Relaxed structures: AlSb/GaSb on AlAs0.375Sb0.625(110)

Each layer is strained to the substrate's lattice, and an alloy is one quasirandom cell.

Bulk GaSb, strained in its (110) plane (GaSb), relaxed in r2SCAN+rVV10:
{"group": "Imm2", "cell": {"a": 4.226, "b": 4.376, "c": 5.977}, "sites": [["Ga", "2a", 0, 0, 0.0028], ["Sb", "2b", 0, 0.5, 0.2472]]}

A superlattice of the two layers (8 Al, 8 Ga and 16 Sb atoms), relaxed in r2SCAN:
32
Lattice="4.2264 0 0 0 5.977 0 0 0 35.3148" pbc="T T T"
Al 0 0.02 1.117
Sb 2.113 4.451 1.115
Sb 0 1.459 3.344
Al 2.113 3.008 3.34
Al 0 0.019 5.568
Sb 2.113 4.449 5.566
Sb 0 1.461 7.792
Al 2.113 3.009 7.791
Al 0 0.02 10.017
Sb 2.113 4.449 10.016
Sb 0 1.46 12.242
Al 2.113 3.008 12.24
Al 0 0.019 14.468
Sb 2.113 4.447 14.465
Sb 0 1.461 16.695
Al 2.113 3.008 16.692
Ga 0 0.021 18.904
Sb 2.113 4.471 18.902
Sb 0 1.486 21.089
Ga 2.113 3.012 21.093
Ga 0 0.024 23.279
Sb 2.113 4.473 23.28
Sb 0 1.484 25.468
Ga 2.113 3.012 25.469
Ga 0 0.024 27.658
Sb 2.113 4.473 27.659
Sb 0 1.486 29.846
Ga 2.113 3.013 29.848
Ga 0 0.025 32.034
Sb 2.113 4.476 32.037
Sb 0 1.484 34.223
Ga 2.113 3.011 34.222
